Relaxed surfaces of Sn2Sb2Te5 (P-3m1)

Miller indices refer to the conventional cell with roughly a = 4.3 Å, c = 17.1 Å. A slab's termination, or an adsorbate's site, needn't be the most stable one. Unless it was free, the lattice is the bulk crystal's, which may come from another functional.

A (0001) slab (2 Sb, 2 Sn and 5 Te atoms), relaxed in LDA:
9
Lattice="4.3202 0 0 -2.1601 3.7414 0 0 0 28.7962" pbc="T T F"
Te 2.16 1.247 7.175
Sb 0 0 8.787
Te 0 2.494 10.709
Sn 2.16 1.247 12.537
Te 0 0 14.398
Sn 0 2.494 16.26
Te 2.16 1.247 18.087
Sb 0 0 20.01
Te 0 2.494 21.621

A (01-12) slab (8 Sb, 8 Sn and 20 Te atoms), relaxed in LDA:
36
Lattice="4.3202 0 0 0 18.571 0 0 0 27.835" pbc="T T F"
Te 0 9.7 7.282
Sb 2.16 11.516 7.731
Te 0 14.038 7.828
Sn 2.16 16.066 8.28
Te 0 18.549 8.642
Sn 2.16 2.046 9.29
Te 0 4.372 9.613
Sb 2.16 6.514 10.36
Te 2.16 11.384 10.605
Te 0 8.623 10.664
Sb 0 13.44 10.772
Te 2.16 15.707 11.18
Sn 0 17.906 11.466
Te 2.16 1.49 12.172
Sn 0 3.707 12.468
Te 2.16 5.89 13.13
Sb 0 8.251 13.512
Te 0 12.907 13.792
Te 2.16 10.186 14.043
Sb 2.16 14.842 14.323
Te 0 17.203 14.705
Sn 2.16 0.815 15.367
Te 0 3.032 15.663
Sn 2.16 5.188 16.369
Te 0 7.387 16.655
Sb 2.16 9.653 17.063
Te 0 11.709 17.23
Te 2.16 14.471 17.171
Sb 0 16.579 17.475
Te 2.16 0.151 18.222
Sn 0 2.476 18.545
Te 2.16 4.544 19.193
Sn 0 7.028 19.555
Te 2.16 9.056 20.007
Sb 0 11.578 20.104
Te 2.16 13.394 20.553

A (11-22) slab (12 Sb, 12 Sn and 30 Te atoms), relaxed in LDA:
54
Lattice="7.4828 0 0 0 17.5372 0 0 0 26.5626" pbc="T T F"
Te 2.334 12.9 7.152
Sn 4.723 14.52 7.645
Sb 3.935 4.899 7.769
Te 6.251 6.42 7.932
Te 7.459 16.504 7.958
Te 0.994 9.011 8.438
Sn 2.354 0.589 8.546
Sb 3.237 10.716 8.763
Te 5.057 2.545 8.914
Te 6.085 12.446 9.113
Sn 1.009 14.191 9.463
Sb 7.461 4.378 9.574
Te 2.538 5.969 10.026
Te 3.694 15.957 10.064
Sn 6.31 0.054 10.456
Te 4.896 8.373 10.49
Sb 7.318 9.903 10.867
Te 1.313 1.853 10.99
Te 2.402 11.907 11.263
Sb 3.789 3.7 11.52
Sn 4.992 13.539 11.694
Te 6.29 5.342 12.002
Te 7.465 15.415 12.227
Te 1.196 7.929 12.575
Sn 2.534 17.125 12.716
Sb 3.717 9.531 12.837
Te 5.039 1.339 13.098
Te 6.185 11.409 13.465
Sb 0.025 3.217 13.725
Sn 1.207 13.16 13.847
Te 2.545 4.819 13.987
Te 3.759 14.87 14.335
Te 4.934 7.406 14.561
Sn 6.233 16.746 14.868
Sb 7.436 9.048 15.043
Te 1.339 0.841 15.3
Te 2.429 10.895 15.573
Sb 3.906 2.845 15.695
Te 6.328 4.375 16.072
Sn 4.915 12.694 16.106
Te 1.204 6.779 16.537
Te 0.047 14.328 16.499
Sb 3.763 8.37 16.989
Sn 2.732 16.094 17.1
Te 5.139 0.302 17.45
Te 6.168 10.203 17.649
Sb 0.504 2.032 17.8
Sn 1.388 12.159 18.016
Te 2.747 3.737 18.125
Te 4.973 6.328 18.631
Te 3.765 13.781 18.605
Sb 7.289 7.849 18.794
Sn 6.501 15.765 18.917
Te 1.407 17.385 19.41

A (01-13) slab (8 Sb, 8 Sn and 20 Te atoms), relaxed in LDA with the first 18 atoms held:
36
Lattice="4.3202 0 0 -2.1601 20.3684 0 0 0 23.9724" pbc="T T F"
Te 2.16 11.563 10.262
Te 0 0 10.425
Sn 2.16 2.239 10.441
Sb 0 13.624 10.395
Te 2.16 15.92 10.374
Sn 0 18.129 10.409
Te 0 4.449 10.477
Sb 2.16 6.744 10.455
Te 0 8.806 10.588
Te 0 13.624 13.384
Te 2.16 2.062 13.547
Sb 2.16 15.686 13.517
Te 0 17.982 13.496
Sn 2.16 20.191 13.532
Sn 0 4.301 13.563
Te 2.16 6.51 13.599
Sb 0 8.806 13.577
Te 2.16 10.867 13.71
Te -0.002 9.427 7.175
Te -0.001 13.799 7.313
Sb 2.159 11.334 7.386
Sn 2.16 15.823 7.426
Te -0.001 18.25 7.444
Sn 0 0.007 7.485
Te 2.159 2.323 7.455
Sb 0 4.553 7.596
Te 2.161 6.667 7.566
Te 2.159 15.763 16.406
Sb 0 17.877 16.376
Sn 2.16 2.055 16.487
Te 0.001 4.18 16.528
Sn 2.16 6.607 16.547
Te 2.161 20.107 16.517
Sb 2.161 11.096 16.586
Te 0.001 8.631 16.66
Te 0.002 13.003 16.798

A (11-22) slab (24 Sb, 24 Sn and 60 Te atoms), relaxed in LDA:
108
Lattice="14.9656 0 0 0 17.5372 0 0 0 26.8412" pbc="T T F"
Te 14.878 0.046 7.159
Te 1.068 10.017 7.618
Te 8.61 10.022 7.606
Sn 2.349 1.674 7.676
Sn 10.087 1.881 7.835
Te 12.406 3.529 8.042
Te 4.997 3.619 8.031
Sb 3.428 11.411 8.177
Sb 10.915 11.462 8.16
Te 6.193 13.384 8.342
Te 13.636 13.474 8.334
Sn 1 15.374 8.678
Sb 0.244 5.391 8.814
Sb 7.702 5.356 8.812
Sn 8.563 15.06 8.845
Te 2.565 6.981 8.966
Te 10.059 6.998 9.004
Te 3.726 17.05 9.131
Te 11.178 17.021 9.17
Sn 13.649 1.244 9.495
Sn 6.088 1.423 9.538
Te 4.877 9.429 9.592
Te 12.374 9.477 9.609
Sb 7.291 11.119 9.882
Sb 14.78 11.237 9.853
Te 1.275 3.015 10.105
Te 8.781 3.061 10.211
Sb 3.877 4.862 10.37
Te 2.437 12.911 10.423
Te 9.874 12.947 10.442
Sb 11.316 4.915 10.473
Sn 4.987 14.611 10.737
Sn 12.531 14.672 10.765
Te 6.326 6.467 11.02
Te 13.823 6.469 11.034
Te 0.022 16.446 11.294
Te 7.505 16.408 11.259
Te 1.205 8.931 11.629
Te 8.732 8.881 11.617
Sn 2.597 0.643 11.712
Sn 10.077 0.597 11.748
Te 5.076 2.418 12.137
Te 12.499 2.456 12.227
Sb 11.19 10.39 12.201
Sb 3.637 10.535 12.192
Te 6.193 12.442 12.556
Te 13.637 12.459 12.582
Sb 0.029 4.343 12.887
Sb 7.544 4.383 12.906
Sn 1.212 14.122 13.041
Te 10.023 5.938 13.139
Te 2.517 5.968 13.09
Sn 8.669 14.197 13.066
Te 3.751 15.951 13.39
Te 11.215 15.931 13.451
Te 4.943 8.406 13.702
Sn 6.296 0.147 13.775
Sn 13.754 0.223 13.8
Te 12.448 8.377 13.751
Sb 7.422 9.961 13.936
Sb 14.937 10.001 13.954
Te 1.328 1.886 14.259
Te 8.772 1.902 14.285
Sb 11.328 3.809 14.649
Sb 3.776 3.954 14.64
Te 2.466 11.888 14.614
Te 9.89 11.926 14.704
Sn 4.889 13.747 15.093
Sn 12.369 13.701 15.129
Te 13.761 5.414 15.212
Te 6.233 5.464 15.225
Te 14.944 15.436 15.548
Te 7.461 15.473 15.582
Te 1.142 7.875 15.807
Te 8.64 7.877 15.821
Sn 2.434 17.209 16.077
Sn 9.978 17.271 16.104
Te 5.092 1.397 16.399
Te 12.529 1.433 16.418
Sb 3.65 9.43 16.368
Sb 11.089 9.482 16.471
Te 6.185 11.283 16.63
Te 13.69 11.33 16.736
Sb 0.186 3.107 16.989
Sb 7.675 3.225 16.959
Te 2.591 4.868 17.232
Te 10.088 4.916 17.249
Sn 8.878 12.921 17.303
Sn 1.317 13.101 17.346
Te 11.239 14.831 17.711
Te 3.787 14.861 17.671
Te 4.907 7.346 17.837
Te 12.4 7.364 17.875
Sb 7.264 8.988 18.029
Sb 14.721 8.954 18.027
Sn 6.402 16.822 17.996
Sn 13.965 16.507 18.163
Te 1.33 0.871 18.508
Te 8.772 0.96 18.5
Sb 4.051 2.882 18.681
Sb 11.537 2.934 18.665
Te 9.968 10.726 18.81
Te 2.56 10.815 18.8
Sn 4.878 12.463 19.006
Te 6.356 4.323 19.235
Te 13.898 4.327 19.223
Sn 12.616 12.671 19.165
Te 0.088 14.298 19.682

A (11-21) slab (20 Sb, 20 Sn and 50 Te atoms), relaxed in LDA:
90
Lattice="14.9656 0 0 3.7414 17.1334 0 0 0 24.9943" pbc="T T F"
Te 14.927 0.064 7.185
Sn 2.396 1.726 7.521
Sn 10.074 2.013 7.593
Te 4.996 3.689 7.617
Te 12.387 3.658 7.588
Sb 15.243 5.522 8.148
Te 2.604 7.101 8.102
Te 10.034 7.127 8.133
Sb 7.675 5.528 8.164
Te 12.357 9.699 8.484
Te 4.81 9.794 8.464
Te 9.948 13.138 8.808
Sb 14.668 11.221 8.887
Sb 7.183 11.281 8.898
Te 17.359 13.268 8.9
Sn 4.706 15.209 9.016
Sn 12.338 14.815 9.159
Te 7.492 16.875 9.201
Te 14.926 16.91 9.173
Sn 13.628 1.595 9.314
Sn 6.14 1.698 9.327
Te 1.272 3.364 9.785
Te 8.773 3.454 9.843
Sb 3.856 5.212 9.864
Sb 11.31 5.307 9.911
Te 13.822 6.906 10.189
Te 6.229 6.989 10.214
Te 16.189 9.324 10.504
Te 8.632 9.364 10.485
Sb 3.603 11.126 10.66
Sb 11.09 11.062 10.676
Te 6.179 12.915 11.013
Te 13.657 12.881 11.015
Sn 8.826 14.581 11.073
Sn 16.265 14.727 11.113
Te 11.284 16.496 11.31
Te 3.723 16.637 11.411
Sn 2.709 1.086 11.598
Sn 10.197 1.11 11.583
Te 5.132 2.985 11.788
Te 12.505 3.082 11.885
Sb 15.085 5.048 12.204
Sb 7.537 5.224 12.164
Te 2.599 6.587 12.322
Te 10.046 6.67 12.354
Te 12.402 9.101 12.641
Te 4.883 9.185 12.673
Sb 14.911 10.548 12.831
Sb 7.363 10.724 12.79
Te 9.943 12.69 13.109
Te 17.316 12.786 13.206
Sn 4.774 14.686 13.397
Sn 12.251 14.661 13.412
Te 7.502 16.268 13.583
Te 14.905 16.409 13.684
Sn 6.183 1.045 13.881
Sn 13.623 1.191 13.921
Te 1.304 2.857 13.981
Te 8.791 2.891 13.979
Sb 3.88 4.646 14.334
Sb 11.358 4.71 14.318
Te 6.259 6.448 14.49
Te 13.816 6.408 14.509
Te 16.22 8.782 14.78
Te 8.627 8.866 14.806
Sb 11.138 10.465 15.083
Sb 3.627 10.559 15.13
Te 13.676 12.318 15.151
Te 6.211 12.408 15.209
Sn 16.309 14.074 15.668
Sn 8.821 14.176 15.68
Sn 10.11 0.957 15.835
Te 3.732 16.03 15.794
Te 11.263 15.996 15.821
Sn 2.777 0.563 15.979
Te 5.09 2.504 16.094
Sb 15.265 4.491 16.096
Sb 7.78 4.551 16.108
Te 12.5 2.634 16.186
Te 2.673 5.978 16.53
Te 10.091 6.073 16.511
Sb 7.205 10.249 16.846
Sb 14.774 10.244 16.83
Te 12.414 8.644 16.861
Te 4.879 8.671 16.892
Te 10.061 12.114 17.406
Te 17.453 12.083 17.378
Sn 12.375 13.758 17.401
Sn 5.087 14.046 17.473
Te 7.522 15.708 17.809

A (11-23) slab (12 Sb, 12 Sn and 30 Te atoms), relaxed in LDA with the first 21 atoms held:
54
Lattice="7.4828 0 0 3.7414 18.1902 0 0 0 26.2949" pbc="T T F"
Te 4.989 0.364 11.038
Sn 4.989 12.604 11.081
Te 8.73 6.791 11.177
Sb 7.483 2.165 11.725
Te 7.483 14.342 11.744
Sb 3.741 8.33 11.763
Te 2.494 3.704 12.311
Sn 9.977 16.081 12.407
Te 6.236 10.131 12.45
Sn 8.73 11.835 13.1
Te 4.989 17.785 13.056
Te 4.989 6.022 13.195
Sb 3.741 1.396 13.743
Sb 7.483 7.56 13.782
Te 3.741 13.573 13.762
Te 6.236 2.934 14.33
Sn 6.236 15.311 14.425
Te 2.494 9.361 14.468
Sn 4.989 11.065 15.118
Te 8.73 17.015 15.075
Te 1.247 5.252 15.213
Te 8.648 8.411 7.244
Te 7.408 15.924 7.782
Sb 3.5 9.772 7.965
Sb 7.65 3.707 8.051
Te 2.487 5.24 8.383
Te 6.153 11.706 8.467
Sn 9.762 17.439 8.492
Te 1.274 1.257 8.991
Sn 8.454 13.509 9.048
Te 4.941 7.587 9.143
Sb 7.378 9.267 9.642
Te 3.688 15.171 9.74
Sb 3.639 2.992 9.768
Sn 6.193 16.78 10.33
Te 6.264 4.538 10.397
Te 2.472 10.914 10.4
Te 7.496 12.819 15.747
Sb 7.583 0.713 15.778
Sb 3.72 6.747 15.905
Te 2.56 2.138 16.311
Te 6.24 8.528 16.531
Sn 10.081 14.575 16.521
Sn 8.929 10.213 17.125
Te 5.095 16.155 17.115
Te 4.939 4.47 17.183
Sb 7.253 5.991 17.557
Sb 7.895 17.909 17.693
Te 3.795 11.935 17.783
Te 6.405 1.324 18.278
Sn 6.479 13.923 18.333
Te 2.563 7.824 18.479
Sn 4.842 9.469 18.973
Te 8.819 15.479 19.016

A (10-10) slab (12 Sb, 12 Sn and 30 Te atoms), relaxed in LDA:
54
Lattice="8.6404 0 0 0 16.9967 0 0 0 25.5042" pbc="T T F"
Te 8.587 0.018 7.144
Sb 4.319 11.734 7.521
Sb 4.313 5.695 7.703
Te 2.115 13.286 8.308
Te 6.521 13.296 8.325
Sn 6.644 1.734 8.422
Sn 1.974 1.755 8.425
Te 2.112 7.126 8.596
Te 6.546 7.124 8.614
Sn 4.275 15.016 9.486
Te 8.615 3.565 9.618
Te 0.008 9.749 9.589
Te 4.328 9.777 9.622
Sn 0.012 15.395 9.564
Te 4.295 3.703 9.763
Sb 6.6 11.388 10.714
Te 2.203 0.048 10.808
Sb 2.079 11.348 10.778
Te 6.449 0.053 10.859
Sb 2.188 5.624 11.044
Sb 6.463 5.681 11.05
Te 0.01 13.359 12.01
Te 4.304 13.441 11.971
Sn 8.639 1.911 12.119
Te 4.308 7.273 12.233
Te 8.637 7.275 12.214
Sn 4.312 1.952 12.29
Sn 6.489 15.045 13.214
Te 2.164 9.722 13.29
Te 6.492 9.724 13.271
Sn 2.161 15.086 13.385
Te 2.15 3.638 13.494
Te 6.497 3.555 13.533
Sb 4.338 11.316 14.455
Sb 8.612 11.373 14.46
Te 4.351 16.944 14.645
Sb 0.081 5.649 14.726
Te 8.598 16.949 14.697
Sb 4.201 5.609 14.79
Te 6.505 13.294 15.741
Sn 2.148 1.602 15.94
Te 2.152 7.248 15.915
Te 6.472 7.22 15.882
Te 2.186 13.432 15.886
Sn 6.525 1.981 16.018
Te 0.048 9.871 16.908
Te 4.254 9.872 16.89
Sn 0.186 15.242 17.079
Sn 4.157 15.263 17.082
Te 0.045 3.711 17.196
Te 4.28 3.701 17.18
Sb 6.488 11.301 17.801
Sb 6.482 5.263 17.983
Te 2.213 16.979 18.361

A (11-23) slab (24 Sb, 24 Sn and 60 Te atoms), relaxed in LDA with the first 42 atoms held:
108
Lattice="14.9656 0 0 3.7414 18.1902 0 0 0 26.3902" pbc="T T F"
Te 4.989 17.785 11.133
Te 12.471 17.785 11.133
Sn 8.73 11.835 11.177
Sn 16.213 11.835 11.177
Te 4.989 6.022 11.272
Te 12.471 6.022 11.272
Sb 3.741 1.396 11.82
Sb 11.224 1.396 11.82
Te 3.741 13.573 11.839
Te 11.224 13.573 11.839
Sb 7.483 7.56 11.859
Sb 14.966 7.56 11.859
Te 6.236 2.934 12.407
Te 13.718 2.934 12.407
Te 2.494 9.361 12.545
Te 9.977 9.361 12.545
Sn 6.236 15.311 12.502
Sn 13.718 15.311 12.502
Sn 4.989 11.065 13.195
Sn 12.471 11.065 13.195
Te 8.73 17.015 13.152
Te 16.213 17.015 13.152
Te 1.247 5.252 13.29
Te 8.73 5.252 13.29
Sb 7.483 0.626 13.838
Sb 14.966 0.626 13.838
Sb 3.741 6.791 13.877
Sb 11.224 6.791 13.877
Te 7.483 12.803 13.858
Te 14.966 12.803 13.858
Te 2.494 2.165 14.425
Te 9.977 2.165 14.425
Sn 9.977 14.541 14.52
Sn 17.46 14.541 14.52
Te 6.236 8.592 14.564
Te 13.718 8.592 14.564
Sn 8.73 10.296 15.213
Sn 16.213 10.296 15.213
Te 4.989 16.246 15.17
Te 12.471 16.246 15.17
Te 4.989 4.482 15.309
Te 12.471 4.482 15.309
Te 4.894 7.632 7.344
Te 12.377 7.643 7.321
Sn 16.32 13.496 7.372
Te 3.649 15.191 7.787
Te 11.128 15.168 7.865
Sb 7.242 9.037 8.03
Sb 14.7 8.966 8.029
Sb 3.9 2.879 8.118
Sb 11.365 2.909 8.109
Te 6.222 4.422 8.425
Te 13.683 4.43 8.429
Te 2.404 11.062 8.488
Sn 13.464 16.712 8.538
Te 9.878 10.918 8.556
Sn 6.221 16.849 8.658
Te 5.013 0.427 9.057
Te 12.473 0.459 9.068
Sn 12.144 12.724 9.114
Te 8.654 6.845 9.184
Te 16.161 6.78 9.233
Sn 4.802 12.801 9.169
Sb 14.834 2.206 9.84
Sb 3.731 8.282 9.829
Sb 11.122 8.463 9.766
Te 14.906 14.415 9.808
Te 7.429 14.457 9.795
Sb 7.452 2.278 9.874
Te 2.506 3.737 10.452
Te 9.996 3.797 10.471
Te 13.694 10.14 10.462
Te 6.187 10.154 10.473
Sn 9.981 16.024 10.465
Sn 17.465 16.082 10.476
Te 11.239 12.044 15.812
Te 3.731 12.052 15.812
Sb 7.572 18.12 15.873
Sb 15.094 18.156 15.891
Sb 15.005 5.931 16.041
Sb 7.457 6.033 16.085
Te 6.296 1.372 16.385
Te 13.8 1.406 16.381
Te 2.507 7.778 16.594
Sn 13.814 13.792 16.623
Te 9.968 7.752 16.656
Sn 6.407 13.632 16.668
Sn 12.615 9.378 17.198
Te 8.834 15.388 17.184
Te 16.316 15.373 17.176
Te 1.268 3.711 17.266
Te 8.664 3.705 17.262
Sn 5.293 9.427 17.274
Sb 10.978 5.269 17.615
Sb 3.697 5.36 17.694
Te 7.587 11.183 17.827
Sb 4.191 17.096 17.795
Sb 11.63 17.123 17.804
Te 14.988 11.16 17.857
Te 2.679 0.548 18.368
Te 10.136 0.565 18.353
Sn 2.718 13.126 18.404
Sn 10.189 13.136 18.383
Te 6.243 7.011 18.509
Te 13.797 7.049 18.575
Sn 16.064 8.711 19.038
Te 5.071 14.678 19.093
Te 12.558 14.71 19.099

A (11-23) slab (12 Sb, 12 Sn and 30 Te atoms), relaxed in LDA with the first 20 atoms held:
54
Lattice="7.4828 0 0 3.7414 18.1902 0 0 0 25.7838" pbc="T T F"
Te 6.236 11.67 10.57
Te 1.247 1.134 11.177
Sn 8.73 13.374 11.22
Te 4.989 7.561 11.315
Sb 3.741 2.935 11.863
Sb 7.483 9.099 11.902
Te 3.741 15.112 11.883
Te 6.236 4.473 12.45
Sn 6.236 16.85 12.545
Te 2.494 10.9 12.589
Te 4.989 0.364 13.195
Sn 4.989 12.604 13.238
Te 8.73 6.791 13.334
Sb 7.483 2.165 13.882
Sb 3.741 8.33 13.92
Te 7.483 14.342 13.901
Te 2.494 3.704 14.468
Te 6.236 10.131 14.607
Sn 9.977 16.081 14.564
Te 4.989 17.785 15.213
Te 1.219 2.783 7.21
Te 4.919 9.157 7.417
Sn 8.774 15.002 7.497
Te 3.599 16.683 7.866
Sb 3.8 4.371 8.067
Sb 7.247 10.507 8.118
Te 6.25 6.001 8.437
Sn 2.34 0.524 8.484
Te 9.904 12.561 8.6
Te 4.97 1.965 9.073
Sn 4.823 14.338 9.211
Te 8.69 8.303 9.27
Sb 7.478 3.782 9.651
Sb 3.718 9.814 9.903
Te 7.461 15.904 9.95
Te 2.521 5.255 10.456
Sn 9.991 17.627 10.519
Te 4.962 6.009 15.328
Sn 8.716 11.828 15.265
Te 3.763 13.551 15.834
Sb 3.765 1.45 15.881
Sb 7.488 7.482 16.133
Te 6.275 2.961 16.513
Sn 6.401 15.117 16.573
Te 2.513 9.299 16.711
Te 8.803 16.893 17.184
Te 1.233 5.263 17.347
Sn 5.143 10.74 17.3
Sb 0.236 0.757 17.666
Sb 3.683 6.893 17.717
Te 7.626 12.772 17.918
Sn 9.933 14.452 18.287
Te 2.564 2.107 18.367
Te 6.264 8.481 18.573
